Relaxed crystal structures

Ga2Si2O7 (C2/c), relaxed in r2SCAN:
{"group": "C2/c", "cell": {"a": 6.95, "b": 7.918, "c": 9.41, "beta": 110.43}, "sites": [["Ga", "8f", 0.0441, 0.1799, 0.9788], ["Si", "8f", 0.1957, 0.5, 0.2039], ["O", "4e", 0, 0.4472, 0.25], ["O", "8f", 0.2468, 0.3412, 0.1096], ["O", "8f", 0.105, 0.0183, 0.1374], ["O", "8f", 0.1577, 0.6671, 0.1031]]}

Ga2Si2O7 (P21/c), relaxed in r2SCAN0:
{"group": "P2_1/c", "cell": {"a": 4.717, "b": 9.364, "c": 5.487, "beta": 102.35}, "sites": [["Ga", "4e", 0.3492, 0.1825, 0.6466], ["Si", "4e", 0.1516, 0.6017, 0.332], ["O", "2a", 0, 0, 0], ["O", "4e", 0.1039, 0.2089, 0.31], ["O", "4e", 0.2988, 0.508, 0.1518], ["O", "4e", 0.4041, 0.702, 0.5016]]}

Sr3Ga4O9 (P-1), relaxed in r2SCAN:
{"group": "P-1", "cell": {"a": 6.752, "b": 8.037, "c": 9.721, "alpha": 85.1, "beta": 72.56, "gamma": 74.36}, "sites": [["Sr", "2i", 0.0587, 0.0521, 0.1889], ["Sr", "2i", 0.1855, 0.5684, 0.177], ["Sr", "2i", 0.3132, 0.2148, 0.4605], ["Ga", "2i", 0.2511, 0.7496, 0.4434], ["Ga", "2i", 0.3355, 0.5515, 0.7336], ["Ga", "2i", 0.3906, 0.1709, 0.8006], ["Ga", "2i", 0.4388, 0.8055, 0.919], ["O", "2i", 0.0195, 0.8168, 0.3761], ["O", "2i", 0.206, 0.3734, 0.7632], ["O", "2i", 0.2171, 0.7409, 0.6383], ["O", "2i", 0.2425, 0.0155, 0.8984], ["O", "2i", 0.292, 0.2423, 0.2027], ["O", "2i", 0.3016, 0.6359, 0.9123], ["O", "2i", 0.377, 0.5223, 0.371], ["O", "2i", 0.4104, 0.801, 0.1143], ["O", "2i", 0.4368, 0.8973, 0.3849]]}

Sc3Ga5O12 (Cm), relaxed in r2SCAN:
{"group": "Cm", "cell": {"a": 12.664, "b": 3.134, "c": 11.841, "beta": 102.79}, "sites": [["Ga", "2a", 0.09, 0, 0.397], ["Ga", "2a", 0.0984, 0, 0.9017], ["Ga", "2a", 0.9148, 0, 0.1119], ["Ga", "2a", 0.9111, 0, 0.6029], ["Ga", "2a", 0.3488, 0, 0.3492], ["Sc", "2a", 0.3507, 0, 0.8484], ["Sc", "2a", 0.6632, 0, 0.163], ["Sc", "2a", 0.6588, 0, 0.6584], ["O", "2a", 0.1685, 0, 0.0545], ["O", "2a", 0.1614, 0, 0.5492], ["O", "2a", 0.8463, 0, 0.4477], ["O", "2a", 0.8471, 0, 0.958], ["O", "2a", 0.1817, 0, 0.2932], ["O", "2a", 0.1772, 0, 0.7875], ["O", "2a", 0.8364, 0, 0.2277], ["O", "2a", 0.8326, 0, 0.7183], ["O", "2a", 0.4955, 0, 0.1326], ["O", "2a", 0.4907, 0, 0.6279], ["O", "2a", 0.5084, 0, 0.3734], ["O", "2a", 0.5186, 0, 0.8787]]}
